Relaxed surfaces of NiAu7 (Fm-3m)

Miller indices refer to the conventional cell with roughly a = 8.1 Å. A slab's termination, or an adsorbate's site, needn't be the most stable one. Unless it was free, the lattice is the bulk crystal's, which may come from another functional.

A (111) slab (14 Au and 2 Ni atoms), relaxed in RPBE with the first 8 atoms held:
16
Lattice="5.8458 0 0 -2.9229 5.0626 0 0 0 21.3796" pbc="T T F"
Au 0 3.375 5.767
Au 1.439 0.831 5.857
Au 4.407 0.831 5.857
Au 2.923 3.401 5.857
Ni 0 0 8.247
Au 2.923 0 8.247
Au -1.461 2.531 8.247
Au 1.461 2.531 8.247
Au 0 1.673 10.62
Au -1.474 4.226 10.62
Au 1.474 4.226 10.62
Au 2.923 1.688 10.671
Ni 0 3.375 12.786
Au 1.458 0.842 13.102
Au 4.387 0.842 13.102
Au 2.923 3.379 13.102

A (111) slab (14 Au and 2 Ni atoms), relaxed in RPBE with the first 8 atoms held:
16
Lattice="5.8458 0 0 -2.9229 5.0626 0 0 0 21.3796" pbc="T T F"
Au 1.461 0.844 5.784
Au 4.384 0.844 5.784
Au 2.923 3.375 5.784
Ni 0 3.375 6.077
Au 0 1.688 8.247
Au 2.923 1.688 8.247
Au -1.461 4.219 8.247
Au 1.461 4.219 8.247
Ni 0 0 10.611
Au -1.458 2.533 10.638
Au 1.458 2.533 10.638
Au 0 5.059 10.638
Au 1.438 0.83 13.023
Au 4.407 0.83 13.023
Au 2.923 3.402 13.023
Au 0 3.375 13.123

A (111) slab with H added as an adsorbate (14 Au, 1 H and 2 Ni atoms), relaxed in RPBE with the first 8 atoms held:
17
Lattice="5.8458 0 0 -2.9229 5.0626 0 0 0 21.3796" pbc="T T F"
Au 0 3.375 5.767
Au 1.439 0.831 5.857
Au 4.407 0.831 5.857
Au 2.923 3.401 5.857
Ni 0 0 8.247
Au 2.923 0 8.247
Au -1.461 2.531 8.247
Au 1.461 2.531 8.247
Au -1.478 4.243 10.597
Au 1.481 4.243 10.596
Au 0.001 1.697 10.654
Au 2.924 1.698 10.662
Ni 0 3.416 12.845
Au 2.924 3.424 13.058
Au 1.417 0.92 13.151
Au 4.429 0.919 13.151
H 0.001 4.876 13.679

A (111) slab with H added as an adsorbate (14 Au, 1 H and 2 Ni atoms), relaxed in RPBE with the first 8 atoms held:
17
Lattice="5.8458 0 0 -2.9229 5.0626 0 0 0 21.3796" pbc="T T F"
Au 0 3.375 5.767
Au 1.439 0.831 5.857
Au 4.407 0.831 5.857
Au 2.923 3.401 5.857
Ni 0 0 8.247
Au 2.923 0 8.247
Au -1.461 2.531 8.247
Au 1.461 2.531 8.247
Au 0.026 1.687 10.626
Au -1.449 4.242 10.626
Au 1.502 4.242 10.579
Au 2.947 1.702 10.674
Ni 0.026 3.39 12.84
Au 1.508 0.87 13.103
Au 4.442 0.909 13.14
Au 3.008 3.392 13.14
H 1.274 4.111 13.685

A (111) slab with H added as an adsorbate (14 Au, 1 H and 2 Ni atoms), relaxed in RPBE with the first 8 atoms held:
17
Lattice="5.8458 0 0 -2.9229 5.0626 0 0 0 21.3796" pbc="T T F"
Au 0 3.375 5.767
Au 1.439 0.831 5.857
Au 4.407 0.831 5.857
Au 2.923 3.401 5.857
Ni 0 0 8.247
Au 2.923 0 8.247
Au -1.461 2.531 8.247
Au 1.461 2.531 8.247
Au 0 1.673 10.612
Au -1.474 4.226 10.612
Au 1.474 4.226 10.612
Au 2.923 1.688 10.689
Ni 0 3.375 12.841
Au 1.457 0.841 13.122
Au 4.389 0.841 13.122
Au 2.923 3.38 13.122
H 0 3.375 14.315
